Relaxed structures: amorphous Zn69In13Sn11Ga7 oxide

A learned potential made each cell by melting and quenching, and DFT then relaxed it at 0 K.

A cell of the glass, with its volume free (Ga4In6O57Sn5Zn32), relaxed in r2SCAN+rVV10:
104
Lattice="10.7849 0 0 0 10.7849 0 0 0 10.7849" pbc="T T T"
O 8.187 5.519 0.232
O 5.423 9.16 0.191
Zn 5.13 0.271 0.637
O 1.423 3.003 0.556
O 9.447 3.27 0.665
Zn 3.377 2.918 0.821
O 5.568 6.565 0.869
Zn 5.444 4.677 0.978
O 0.12 5.933 0.975
Zn 7.789 2.25 1.126
In 1.329 0.82 1.208
O 9.627 8.248 1.175
In 8.888 10.235 1.288
O 3.517 1.051 1.395
Ga 0.181 4.129 1.385
O 6.891 0.662 1.627
O 2.864 7.45 1.651
O 6.745 3.643 1.982
Zn 5.894 8.229 1.993
Zn 8.173 4.929 2.053
Zn 0.826 7.576 2.08
O 1.33 9.665 2.236
O 10.109 0.786 2.32
O 4.054 4.078 2.288
O 7.617 9.198 2.762
Zn 8.844 7.742 3.027
In 3.542 5.929 3.057
O 4.902 9.741 3.091
O 10.579 3.964 3.214
Zn 3.004 8.866 3.155
O 1.687 1.558 3.313
Zn 3.545 0.741 3.436
Zn 5.503 3.179 3.421
Sn 6.726 0.169 3.584
O 8.214 5.978 3.587
O 5.334 7.012 3.555
Zn 9.695 2.171 3.747
Ga 0.781 10.692 3.734
O 10.554 7.269 3.766
O 5.173 1.436 4.221
O 2.443 7.248 4.186
O 7.885 1.764 4.25
Zn 1.424 3.219 4.338
Zn 9.93 5.443 4.572
Zn 6.567 5.921 4.58
O 2.435 10.202 4.637
O 2.708 4.586 4.726
Zn 5.356 8.575 4.755
O 10.252 10.226 4.875
O 5.947 4.14 5.045
Zn 10.519 8.4 5.322
O 6.634 10.04 5.38
O 10.762 2.418 5.486
Ga 2.086 6.337 5.725
Zn 7.519 3.067 5.757
Zn 4.283 4.416 5.94
O 8.757 4.529 6.109
O 4.091 8.549 6.143
Zn 5.622 0.819 6.167
O 0.442 5.568 6.196
O 6.314 6.865 6.303
Zn 10.426 0.711 6.377
O 9.049 7.738 6.509
Sn 2.586 9.76 6.619
O 1.321 8.079 6.668
Zn 7.817 9.283 6.821
O 3.484 5.996 6.913
O 3.926 0.529 6.97
Zn 10.596 3.777 6.957
O 1.314 0.358 7.346
O 6.786 1.939 7.286
In 7.933 6.084 7.313
Ga 4.946 7.543 7.419
Zn 2.642 1.904 7.499
Zn 10.568 6.924 7.516
O 9.124 10.61 7.513
O 4.223 3.334 7.569
O 6.128 9.154 7.969
O 1.601 3.39 8.199
O 9.693 2.682 8.477
Zn 8.236 1.151 8.605
O 6.999 4.621 8.639
Zn 4.712 10.359 8.612
In 3.143 4.876 8.729
O 3.243 9.069 8.676
Sn 5.706 2.833 8.846
O 9.811 5.528 8.835
Zn 1.759 7.917 8.823
O 4.933 6.616 9
Zn 10.226 10.079 9.087
O 10.693 8.167 9.191
O 7.977 7.466 9.283
Zn 0.619 2.292 9.478
O 4.978 1.128 9.644
Sn 8.705 3.983 9.656
Zn 6.998 9.12 9.716
O 2.298 6.386 9.814
O 7.379 2.428 9.981
Zn 6.573 6.268 9.966
O 8.408 10.411 10.085
O 0.48 0.515 10.164
O 4.491 3.867 10.221
Sn 9.642 6.923 10.432
In 3.921 7.588 10.613

A cell of the glass, with its volume free (Ga2In6O53Sn5Zn31), relaxed in r2SCAN+rVV10:
97
Lattice="10.6536 0 0 0 10.6536 0 0 0 10.6536" pbc="T T T"
Zn 2.752 7.865 0.047
Zn 2.245 0.789 0.166
O 7.454 6.935 0.319
O 4.607 7.606 0.463
O 8.739 3.866 0.568
Zn 3.483 3.562 0.706
Zn 10.33 7.98 0.737
Zn 7.786 9.093 0.661
O 5.324 4.369 0.817
In 7.009 2.699 0.853
O 0.527 0.768 1.027
O 8.337 0.953 1.058
O 1.574 4.264 1.076
Zn 8.398 5.674 1.397
O 3.289 1.793 1.499
O 1.476 7.687 1.494
Zn 10.366 3.61 1.702
O 6.127 9.707 1.655
O 9.294 9.081 1.998
O 10.138 5.541 2.268
Zn 1.417 5.845 2.284
Zn 4.946 8.325 2.26
Sn 9.623 0.343 2.595
O 6.223 2.202 2.631
Zn 5.286 5.013 2.597
Zn 1.587 1.552 2.651
Zn 1.573 8.825 3.027
Zn 6.537 0.308 3.056
O 10.315 2.297 3.093
O 7.481 4.914 3.104
Zn 4.255 2.169 3.247
O 5.176 6.777 3.376
O 3.544 9.125 3.434
O 0.736 10.479 3.589
O 2.39 5.666 3.899
O 8.197 0.417 4
Zn 9.318 5.247 3.979
O 2.408 2.481 4.124
Zn 6.848 3.33 4.15
O 4.883 3.923 4.113
Zn 6.914 6.632 4.087
O 8.777 7.166 4.29
O 5.137 0.883 4.574
In 3.62 7.288 4.773
Zn 0.55 2.634 4.929
O 1.477 8.041 4.891
Ga 4.124 10.084 4.95
In 3.165 4.125 5.259
O 10.501 4.494 5.286
Zn 1.067 6.207 5.445
O 5.195 8.683 5.587
In 0.76 9.89 5.676
Zn 8.6 0.593 5.841
O 7.252 3.114 6.028
O 6.984 6.171 5.996
O 10.473 1.21 6.079
O 2.753 10.453 6.13
Sn 8.7 7.441 6.217
Zn 5.722 1.714 6.286
O 9.415 9.353 6.252
O 3.082 6.012 6.356
O 1.948 3.169 6.748
O 4.772 3.458 6.897
O 6.991 0.317 6.973
O 10.388 6.608 6.966
Zn 9.921 4.633 7.106
Sn 6.471 4.641 7.201
In 6.068 9.017 7.506
Zn 0.331 1.883 7.816
O 7.859 7.991 7.937
O 1.035 9.306 7.895
O 4.438 0.926 7.987
Sn 3.314 2.6 8.064
Zn 3.794 6.534 8.073
O 8.233 4.938 8.172
O 4.175 8.524 8.168
Zn 9.565 9.617 8.186
Sn 2.918 10.106 8.16
Zn 0.633 7.521 8.512
O 9.196 0.974 8.646
O 5.514 5.79 8.551
O 10.579 3.62 8.658
Ga 7.28 0.845 8.763
O 1.905 1.212 8.839
O 2.241 6.662 9.244
Zn 8.752 3.409 9.334
Zn 8.415 6.64 9.298
O 6.923 2.528 9.386
O 3.071 3.899 9.492
O 6.585 9.945 9.493
In 1.169 4.913 9.786
O 10.292 6.493 9.938
O 9.492 9.179 10.022
O 3.119 9.828 10.234
Zn 9.772 0.46 10.433
Zn 5.67 6.099 10.474
Zn 5.044 9.558 10.57

A cell of the glass, with its volume free (Ga4In6O57Sn5Zn32), relaxed in r2SCAN+rVV10:
104
Lattice="10.7826 0 0 0 10.7826 0 0 0 10.7826" pbc="T T T"
Zn 9.195 2.93 0.033
In 4.447 3.917 0.15
Sn 1.939 6.72 0.301
O 8.583 4.687 0.586
O 6.916 10.45 0.566
Zn 5.264 7.316 0.742
O 1.202 4.788 0.916
O 6.084 2.637 0.979
O 3.608 10.59 0.977
In 7.997 8.683 1.198
Zn 10.233 0.259 1.263
O 2.818 2.943 1.342
O 5.354 5.339 1.418
Sn 10.029 5.878 1.494
O 9.004 1.801 1.599
O 3.456 7.308 1.559
Zn 7.075 1.169 1.821
Zn 6.968 4.292 1.769
O 1.224 10.434 2.013
O 0.741 7.208 2.117
Zn 2.938 9.108 2.147
O 8.594 6.969 2.276
O 6.206 8.245 2.37
In 2.78 1.151 2.483
O 9.2 9.818 2.606
Ga 1.601 4.019 2.661
Zn 4.301 5.917 2.948
O 10.5 4.561 3.003
Zn 9.269 2.94 3.144
Zn 0.314 9.138 3.259
O 7.833 4.251 3.472
Zn 5.617 9.637 3.521
O 6.797 0.48 3.637
O 1.484 2.407 3.581
O 2.651 5.172 3.656
Zn 7.141 7.029 3.669
O 4.027 0.1 3.77
Zn 1.589 6.814 3.916
O 2.249 8.677 3.968
O 4.794 3.118 4.255
O 5.542 6.107 4.444
Sn 8.64 10.606 4.36
O 9.45 1.613 4.535
Zn 9.347 5.302 4.589
Zn 6.301 4.235 4.674
Zn 5.429 1.443 4.885
O 10.324 9.603 5.023
O 4.903 8.671 5.104
O 8.345 6.834 5.204
Zn 3.463 4.009 5.28
O 0.384 6.607 5.384
Sn 3.242 9.815 5.399
In 0.638 2.091 5.49
O 10.013 3.821 5.734
O 7.702 9.604 5.773
O 1.847 0.383 5.925
Ga 4.814 7.049 5.989
Zn 9.271 8.271 6.113
Zn 8.601 2.6 6.256
O 7.299 4.293 6.324
Zn 0.615 4.952 6.332
O 4.562 0.294 6.424
O 3.582 5.733 6.428
O 6.89 1.743 6.462
O 1.931 3.525 6.483
Zn 0.343 10.291 6.833
Zn 7.658 6.079 6.88
Zn 1.275 7.47 6.92
O 2.931 8.434 6.899
O 10.236 1.256 7.108
In 6.486 10.647 7.177
O 4.304 3.274 7.296
O 6.008 7.043 7.425
Zn 6.175 3.401 7.536
O 10.572 8.605 7.628
In 3.583 1.427 7.992
Sn 2.995 4.692 8.079
O 1.251 5.777 8.052
O 8.668 5.996 8.468
O 7.418 9.441 8.529
Zn 3.135 8.961 8.743
O 2.362 10.781 8.766
Zn 10.478 1.685 8.889
Ga 6.316 8.035 8.935
O 5.408 0.893 9.043
Zn 10.337 5.331 8.962
O 8.437 1.737 9.433
O 2.884 3.09 9.448
O 6.086 4.095 9.43
O 10.707 3.548 9.604
Zn 10.55 8.423 9.551
O 4.757 8.633 9.763
Zn 8.212 10.647 9.805
Zn 6.591 2.194 9.886
Zn 7.471 5.441 9.858
O 3.35 5.664 9.929
O 1.761 8.5 10.138
O 10.666 6.63 10.46
O 6.973 7.263 10.502
Zn 5.118 10.434 10.571
O 0.633 1.335 10.655
Ga 1.449 3.072 10.66
O 9.567 9.588 10.716
Zn 1.903 10.549 10.661

A cell of the glass, with its volume free (Ga3In5O53Sn5Zn31), relaxed in r2SCAN+rVV10:
97
Lattice="10.4897 0 0 0 10.4897 0 0 0 10.4897" pbc="T T T"
O 9.849 8.476 0.031
O 7.787 0.023 0.189
Sn 6.582 5.7 0.257
O 0.349 5.712 0.362
Zn 1.147 2.096 0.503
O 6.111 3.783 0.508
O 4.673 1.36 0.57
Zn 9.299 4.277 0.75
O 7.056 7.654 0.659
Ga 0.81 9.608 0.722
O 2.587 3.457 0.956
O 4.748 6.281 1.132
Zn 8.722 1.292 1.429
O 4.383 9.145 1.406
O 2.081 0.491 1.507
O 10.074 2.776 1.585
Zn 8.41 8.908 1.623
Zn 5.887 0.44 1.884
O 7.764 5.148 1.93
Zn 3.588 4.984 2.021
Zn 0.466 6.754 1.965
O 1.438 8.43 2.166
O 9.934 10.31 2.154
Zn 3.515 2.216 2.299
Zn 5.576 7.864 2.303
O 7.232 1.831 2.525
Zn 6.497 3.589 2.521
O 1.859 5.505 2.785
O 9.276 7.438 2.792
Sn 2.998 9.646 2.845
O 7.046 9.68 2.931
Zn 0.573 4.01 2.975
O 4.598 3.773 3.137
Zn 0.508 1.093 3.249
O 4.308 0.66 3.336
O 1.787 2.568 3.475
Sn 8.087 6.054 3.757
O 3.705 7.981 3.841
Zn 10.287 8.841 3.803
O 6.379 7.167 3.912
Zn 7.97 0.76 4.031
Zn 2.182 6.873 4.018
O 9.754 4.878 4.121
O 1.6 10.216 4.301
O 7.061 4.372 4.47
O 9.633 1.779 4.606
Zn 7.102 8.853 4.742
Zn 5.167 0.814 5.024
Zn 8.613 3.362 4.983
Zn 5.178 4.164 4.98
O 0.738 7.479 5.071
O 8.958 9.616 5.149
In 2.144 2.795 5.438
Zn 4.769 7.489 5.404
O 6.896 1.515 5.565
O 4.172 2.557 5.745
O 8.397 6.846 5.714
Zn 1.734 9.054 5.781
O 5.509 9.415 5.799
Zn 10.366 5.899 5.885
Zn 10.021 0.561 6.131
O 5.162 5.71 6.25
O 1.134 4.358 6.383
O 3.154 8.15 6.729
O 8.796 4.317 6.821
O 1.06 1.705 6.862
Zn 9.023 8.558 6.86
In 7.296 5.796 7.196
Ga 7.264 1.261 7.335
O 0.432 9.43 7.312
Zn 4.462 9.47 7.429
Zn 4.14 2.121 7.599
Sn 10.338 3.284 7.567
O 9.068 1.696 7.724
O 7.774 10.027 7.868
Zn 4.337 5.412 8.002
O 0.27 6.446 7.982
O 3.391 0.473 8.223
Zn 1.479 0.386 8.321
O 8.18 7.512 8.33
In 1.793 7.813 8.265
O 5.981 2.032 8.373
O 3.825 3.637 8.844
O 6.003 5.893 8.825
Zn 9.122 0.304 9.243
O 3.031 6.333 9.157
O 4.93 8.88 9.206
O 0.538 3.372 9.382
In 6.94 8.919 9.461
Sn 9.6 6.75 9.568
O 8.393 5.168 9.795
O 0.397 0.566 9.934
Ga 5.163 2.721 9.923
In 2.07 4.661 9.853
O 2.216 8.946 9.975
Zn 3.776 10.346 10.19
Zn 3.886 7.672 10.462

A cell of the glass, with its volume free (Ga3In7O56Sn5Zn31), relaxed in r2SCAN+rVV10:
102
Lattice="10.7719 0 0 0 10.7719 0 0 0 10.7719" pbc="T T T"
O 9.352 3.853 0.195
Ga 7.839 4.886 0.155
O 4.426 5.611 0.244
Zn 0.65 9.52 0.195
O 10.37 7.788 0.576
Zn 6.968 0.02 0.839
Sn 9.752 1.976 0.845
O 3.706 2.606 0.767
O 2.278 10.459 0.831
O 7.407 6.423 1.009
Zn 8.44 8.063 0.999
Zn 5.652 7.175 1.096
Zn 3.6 9.171 1.151
O 10.338 0.017 1.519
Zn 2.2 3.094 1.921
Zn 3.966 5.145 2.03
In 0.918 6.568 1.973
O 2.767 7.589 2.046
O 0.418 2.507 2.153
Zn 1.303 0.599 2.348
O 5.155 8.894 2.285
O 7.885 9.465 2.262
O 8.567 2.742 2.368
O 6.264 1.044 2.473
Zn 4.625 2.038 2.514
O 2.08 4.891 2.621
O 10.015 5.579 2.922
O 5.293 6.284 2.974
O 2.835 1.546 3.09
Zn 10.078 3.677 3.275
O 4.466 3.773 3.439
In 9.614 9.891 3.373
Zn 6.29 9.953 3.417
O 0.139 8.057 3.529
Ga 7.548 1.884 3.573
Sn 4.106 7.778 3.694
Zn 5.821 4.926 4.277
O 0.625 0.075 4.363
O 8.666 0.688 4.449
Zn 2.914 4.671 4.385
O 3.256 9.527 4.377
Sn 9.738 6.61 4.583
Zn 1.451 8.992 4.641
Zn 2.472 0.783 4.77
O 6.775 3.052 4.814
O 3.043 6.584 4.901
O 6.106 0.067 5.135
O 10.179 3.216 5.158
O 5.481 8.13 5.186
O 8.91 8.396 5.202
O 8.054 5.794 5.394
Zn 5.402 1.898 5.643
Zn 10.273 1.252 5.668
Zn 7.203 7.565 5.833
O 0.337 5.934 5.872
Zn 4.529 9.915 5.912
O 3.723 1.063 6.109
O 2.542 3.914 6.08
Zn 7.709 10.762 6.161
O 5.52 5.267 6.252
Sn 0.62 3.98 6.524
Zn 1.989 6.864 6.511
In 7.274 4.152 6.598
O 1.316 8.702 6.579
Zn 10.198 8.904 6.711
Zn 4.798 7.202 6.888
O 9.473 10.674 6.944
O 0.685 2.033 7.184
Zn 4.034 4.488 7.303
O 5.518 2.721 7.496
O 4.129 9.109 7.621
O 6.534 7.797 7.704
Zn 3.569 1.934 7.794
O 8.363 3.009 7.874
O 3.319 6.299 7.852
O 7.009 0.08 8.032
Zn 2.287 9.443 8.159
O 0.389 4.84 8.363
O 9.633 8.051 8.363
Ga 0.892 1.185 8.8
O 2.654 0.555 8.853
O 3.263 3.542 8.912
Zn 7.844 7.306 8.9
In 5.671 9.456 9.018
In 8.855 10.229 8.988
In 6.8 1.963 9.069
Zn 9.585 3.839 9.052
O 0.08 10.431 9.35
O 8.835 5.811 9.483
Sn 10.721 6.787 9.529
O 1.583 8.1 9.457
Zn 1.604 3.977 9.818
In 3.186 6.813 9.889
O 0.472 2.392 10.111
O 6.558 3.74 10.218
O 7.574 8.987 10.166
O 5.474 0.484 10.279
Zn 4.651 3.813 10.305
O 4.614 8.271 10.442
O 8.324 1.058 10.457
Zn 3.546 0.878 10.63
O 1.328 5.719 10.684

A cell of the glass, with its volume free (Ga3In5O53Sn5Zn31), relaxed in r2SCAN+rVV10:
97
Lattice="10.5324 0 0 0 10.5324 0 0 0 10.5324" pbc="T T T"
O 3.226 7.11 0.121
O 5.191 1.254 0.174
Zn 9.459 4.617 0.179
Zn 2.844 9.164 0.228
O 0.861 4.64 0.398
Zn 5.116 3.071 0.472
O 6.79 7.568 0.765
Zn 8.867 7.442 1.024
Zn 7.986 2.11 1.129
Ga 2.102 3.593 1.145
O 7.334 0.227 1.233
Zn 0.451 0.766 1.242
O 0.345 7.189 1.208
Zn 6.514 5.312 1.458
O 8.448 5.529 1.542
O 4.412 9.267 1.479
Ga 5.514 0.253 1.723
O 1.548 9.788 1.779
O 6.533 3.273 1.909
Zn 3.434 6.584 1.92
O 1.618 2.175 2.179
O 9.42 1.326 2.281
Zn 5.863 8.075 2.431
O 2.722 4.747 2.549
O 9.124 8.667 2.612
O 5.247 6.225 2.666
Sn 0.562 8.28 2.869
Zn 3.156 9.94 2.891
O 4.449 1.069 3.046
Zn 8.223 10.327 3.068
Zn 9.009 5.363 3.331
O 2.532 7.708 3.253
O 6.293 9.655 3.438
Zn 10.508 2.084 3.62
Zn 3.018 2.226 3.608
Zn 6.295 3.321 3.775
Zn 1.223 4.956 3.798
O 10.522 6.554 3.929
Zn 4.102 5.281 4.047
O 10.108 3.88 4.118
O 7.434 4.85 4.527
O 4.301 3.461 4.571
Zn 5.276 0.166 4.749
O 0.432 9.222 4.709
O 1.449 1.668 4.849
Zn 3.51 8.076 4.908
O 3.311 10.014 4.905
O 8.565 0.334 5.058
Zn 6.6 6.4 5.233
O 6.295 2.064 5.269
O 4.703 6.635 5.299
Zn 8.994 9.068 5.533
O 1.986 5.004 5.637
Ga 1.575 10.448 5.554
Zn 8.944 4.128 5.699
In 0.591 6.914 5.912
Zn 1.711 3.132 6.182
O 7.511 7.784 6.186
O 2.332 7.771 6.429
Sn 4.874 2.936 6.489
Sn 7.59 1.157 6.609
O 9.728 5.586 6.706
O 5.894 10.425 6.667
Zn 3.478 6.107 6.904
O 3.226 2.031 7.023
O 8.397 2.977 7.104
O 9.954 8.337 7.114
Zn 5.982 8.515 7.156
O 1.243 10.495 7.362
O 4.679 4.615 7.463
O 0.7 2.869 7.899
O 6.091 2.223 8.033
Zn 0.408 4.735 8.04
In 8.619 6.965 8.045
O 4.456 7.574 7.968
Zn 2.82 8.772 8.002
O 8.752 0.397 8.099
O 2.151 5.595 8.514
Zn 7.168 3.911 8.598
Sn 10.338 9.666 8.633
Zn 9.571 2.133 8.706
O 7.036 5.838 8.661
In 5.288 0.403 8.835
In 2.117 1.505 8.785
O 6.23 9.109 9.079
Zn 3.672 4.526 9.152
O 3.328 10.318 9.151
O 9.999 5.949 9.313
O 1.348 8.483 9.345
In 5.483 6.994 9.702
O 9.038 8.518 9.716
O 0.336 0.781 9.833
O 8.449 3.104 10.015
Sn 1.282 6.562 10.11
O 3.062 2.969 10.19
O 5.147 4.921 10.475
Zn 7.503 9.401 10.456
